Relaxed crystal structures

NaLi3MnH6 (R-3m), relaxed in r2SCAN:
{"group": "R-3m", "cell": {"a": 7.964, "c": 5.901}, "sites": [["Na", "3a", 0, 0, 0], ["Li", "9e", 0.5, 0, 0], ["Mn", "3b", 0, 0, 0.5], ["H", "18h", 0.1022, 0.8978, 0.6527]]}

Na2PtH6 (Fm-3m), relaxed in HSE06:
{"group": "Fm-3m", "cell": {"a": 7.312}, "sites": [["Pt", "4a", 0, 0, 0], ["Na", "8c", 0.25, 0.25, 0.25], ["H", "24e", 0.2235, 0, 0]]}

NaPt3H4 (Pm-3n), relaxed in r2SCAN:
{"group": "Pm-3n", "cell": {"a": 5.352}, "sites": [["Na", "2a", 0, 0, 0], ["Pt", "6c", 0.25, 0, 0.5], ["H", "8e", 0.25, 0.25, 0.25]]}

NaLuOsH6 (F-43m), relaxed in r2SCAN:
{"group": "F-43m", "cell": {"a": 6.927}, "sites": [["Os", "4a", 0, 0, 0], ["Na", "4c", 0.25, 0.25, 0.25], ["Lu", "4d", 0.75, 0.75, 0.75], ["H", "24f", 0.2462, 0, 0]]}

Na2Ta3W6H10 (I4/mmm), relaxed in r2SCAN:
{"group": "I4/mmm", "cell": {"a": 3.229, "c": 44.762}, "sites": [["Ta", "2a", 0, 0, 0], ["Ta", "4e", 0, 0, 0.4514], ["W", "4e", 0, 0, 0.0841], ["W", "4e", 0, 0, 0.3818], ["W", "4e", 0, 0, 0.1548], ["Na", "4e", 0, 0, 0.2908], ["H", "8g", 0, 0.5, 0.0232], ["H", "8g", 0, 0.5, 0.173], ["H", "4e", 0, 0, 0.1957]]}

Na4Ta5W4H12 (I4/mmm), relaxed in r2SCAN:
{"group": "I4/mmm", "cell": {"a": 3.26, "c": 51.576}, "sites": [["Ta", "2a", 0, 0, 0], ["W", "4e", 0, 0, 0.4685], ["W", "4e", 0, 0, 0.061], ["Ta", "4e", 0, 0, 0.4071], ["Ta", "4e", 0, 0, 0.1337], ["Na", "4e", 0, 0, 0.3208], ["Na", "4e", 0, 0, 0.2264], ["H", "8g", 0, 0.5, 0.1133], ["H", "8g", 0, 0.5, 0.1511], ["H", "4e", 0, 0, 0.1769], ["H", "4e", 0, 0, 0.2736]]}

NaTa2W3H5 (P4/mmm), relaxed in r2SCAN:
{"group": "P4/mmm", "cell": {"a": 3.186, "c": 11.537}, "sites": [["Na", "1c", 0.5, 0.5, 0], ["Ta", "2g", 0, 0, 0.2138], ["W", "2h", 0.5, 0.5, 0.3667], ["W", "1b", 0, 0, 0.5], ["H", "1a", 0, 0, 0], ["H", "4i", 0, 0.5, 0.1296]]}

Na3Ta6W8H15 (I4/mmm), relaxed in r2SCAN:
{"group": "I4/mmm", "cell": {"a": 3.227, "c": 67.821}, "sites": [["Na", "2a", 0, 0, 0], ["Na", "4e", 0, 0, 0.4553], ["Ta", "4e", 0, 0, 0.0813], ["Ta", "4e", 0, 0, 0.3873], ["Ta", "4e", 0, 0, 0.1458], ["W", "4e", 0, 0, 0.3303], ["W", "4e", 0, 0, 0.1923], ["W", "4e", 0, 0, 0.2845], ["W", "4e", 0, 0, 0.2384], ["H", "2b", 0, 0, 0.5], ["H", "4e", 0, 0, 0.0531], ["H", "8g", 0, 0.5, 0.0681], ["H", "8g", 0, 0.5, 0.0978], ["H", "8g", 0, 0.5, 0.1287]]}

Na2Ta4W5H10 (I4/mmm), relaxed in r2SCAN:
{"group": "I4/mmm", "cell": {"a": 3.214, "c": 45.408}, "sites": [["W", "2a", 0, 0, 0], ["W", "4e", 0, 0, 0.4655], ["W", "4e", 0, 0, 0.0688], ["Ta", "4e", 0, 0, 0.3948], ["Ta", "4e", 0, 0, 0.1546], ["Na", "4e", 0, 0, 0.2886], ["H", "8g", 0, 0.5, 0.1299], ["H", "8g", 0, 0.5, 0.1746], ["H", "4e", 0, 0, 0.1954]]}

Na2Ta4W5H11 (I-4m2), relaxed in r2SCAN:
{"group": "I-4m2", "cell": {"a": 3.21, "c": 44.97}, "sites": [["W", "2a", 0, 0, 0], ["W", "4e", 0, 0, 0.4651], ["W", "4e", 0, 0, 0.0696], ["Ta", "4e", 0, 0, 0.3937], ["Ta", "4e", 0, 0, 0.1568], ["Na", "4e", 0, 0, 0.2832], ["H", "4f", 0, 0.5, 0.1315], ["H", "4f", 0, 0.5, 0.8685], ["H", "4f", 0, 0.5, 0.1772], ["H", "4f", 0, 0.5, 0.8227], ["H", "4e", 0, 0, 0.1969], ["H", "2c", 0, 0.5, 0.25]]}

Na2Ta2W7H11 (I-4m2), relaxed in r2SCAN:
{"group": "I-4m2", "cell": {"a": 3.205, "c": 44.207}, "sites": [["W", "2a", 0, 0, 0], ["W", "4e", 0, 0, 0.4647], ["W", "4e", 0, 0, 0.0701], ["W", "4e", 0, 0, 0.393], ["Ta", "4e", 0, 0, 0.1552], ["Na", "4e", 0, 0, 0.2837], ["H", "4f", 0, 0.5, 0.1293], ["H", "4f", 0, 0.5, 0.8707], ["H", "4f", 0, 0.5, 0.1759], ["H", "4f", 0, 0.5, 0.824], ["H", "4e", 0, 0, 0.196], ["H", "2c", 0, 0.5, 0.25]]}

Na2Ta3W6H11 (Imm2), relaxed in r2SCAN:
{"group": "Imm2", "cell": {"a": 3.207, "b": 3.208, "c": 44.591}, "sites": [["W", "2a", 0, 0, 0], ["W", "2a", 0, 0, 0.5353], ["W", "2a", 0, 0, 0.07], ["W", "2a", 0, 0, 0.465], ["W", "2a", 0, 0, 0.9306], ["W", "2a", 0, 0, 0.3938], ["Ta", "2a", 0, 0, 0.6073], ["Ta", "2a", 0, 0, 0.158], ["Ta", "2a", 0, 0, 0.8462], ["Na", "2a", 0, 0, 0.7182], ["Na", "2a", 0, 0, 0.2851], ["H", "2b", 0, 0.5, 0.1325], ["H", "2b", 0, 0.5, 0.6325], ["H", "2b", 0, 0.5, 0.1786], ["H", "2b", 0, 0.5, 0.6786], ["H", "2b", 0, 0.5, 0.8719], ["H", "2b", 0, 0.5, 0.3719], ["H", "2b", 0, 0.5, 0.8256], ["H", "2b", 0, 0.5, 0.3256], ["H", "2a", 0, 0, 0.1985], ["H", "2a", 0, 0, 0.8058], ["H", "2b", 0, 0.5, 0.2521]]}

Na2Ta3W6H11 (Imm2), relaxed in r2SCAN:
{"group": "Imm2", "cell": {"a": 3.19, "b": 3.188, "c": 45.069}, "sites": [["W", "2a", 0, 0, 0], ["W", "2a", 0, 0, 0.5354], ["W", "2a", 0, 0, 0.0699], ["W", "2a", 0, 0, 0.4656], ["W", "2a", 0, 0, 0.93], ["W", "2a", 0, 0, 0.3963], ["Ta", "2a", 0, 0, 0.6069], ["Ta", "2a", 0, 0, 0.1582], ["Ta", "2a", 0, 0, 0.8492], ["Na", "2a", 0, 0, 0.7212], ["Na", "2a", 0, 0, 0.287], ["H", "2b", 0, 0.5, 0.1324], ["H", "2b", 0, 0.5, 0.6324], ["H", "2b", 0, 0.5, 0.1789], ["H", "2b", 0, 0.5, 0.6789], ["H", "2b", 0, 0.5, 0.8739], ["H", "2b", 0, 0.5, 0.8282], ["H", "2b", 0, 0.5, 0.3291], ["H", "2a", 0, 0, 0.1977], ["H", "2a", 0, 0, 0.8095], ["H", "2b", 0, 0.5, 0.2537], ["H", "2b", 0, 0.5, 0.7537]]}

Na2Ta4W5H11 (I4mm), relaxed in r2SCAN:
{"group": "I4mm", "cell": {"a": 3.193, "c": 45.501}, "sites": [["W", "2a", 0, 0, 0], ["W", "2a", 0, 0, 0.5346], ["W", "2a", 0, 0, 0.0689], ["W", "2a", 0, 0, 0.4654], ["W", "2a", 0, 0, 0.9311], ["Ta", "2a", 0, 0, 0.6054], ["Ta", "2a", 0, 0, 0.156], ["Ta", "2a", 0, 0, 0.395], ["Ta", "2a", 0, 0, 0.8448], ["Na", "2a", 0, 0, 0.7174], ["Na", "2a", 0, 0, 0.2819], ["H", "4b", 0, 0.5, 0.1306], ["H", "4b", 0, 0.5, 0.1764], ["H", "4b", 0, 0.5, 0.2502], ["H", "4b", 0, 0.5, 0.8693], ["H", "4b", 0, 0.5, 0.8209], ["H", "2a", 0, 0, 0.1952]]}

Na2Ta4W5H11 (P2/m), relaxed in r2SCAN:
{"group": "P2/m", "cell": {"a": 3.214, "b": 3.198, "c": 22.686, "beta": 95.61}, "sites": [["W", "1a", 0, 0, 0], ["W", "2n", 0.5477, 0.5, 0.0695], ["W", "2m", 0.0951, 0, 0.1386], ["Ta", "2n", 0.6456, 0.5, 0.2121], ["Ta", "2m", 0.2148, 0, 0.3127], ["Na", "2n", 0.7765, 0.5, 0.4327], ["H", "2n", 0.1803, 0.5, 0.2621], ["H", "2m", 0.68, 0, 0.2624], ["H", "2n", 0.2392, 0.5, 0.3536], ["H", "2m", 0.743, 0, 0.3533], ["H", "2m", 0.2689, 0, 0.3925], ["H", "1c", 0, 0, 0.5]]}
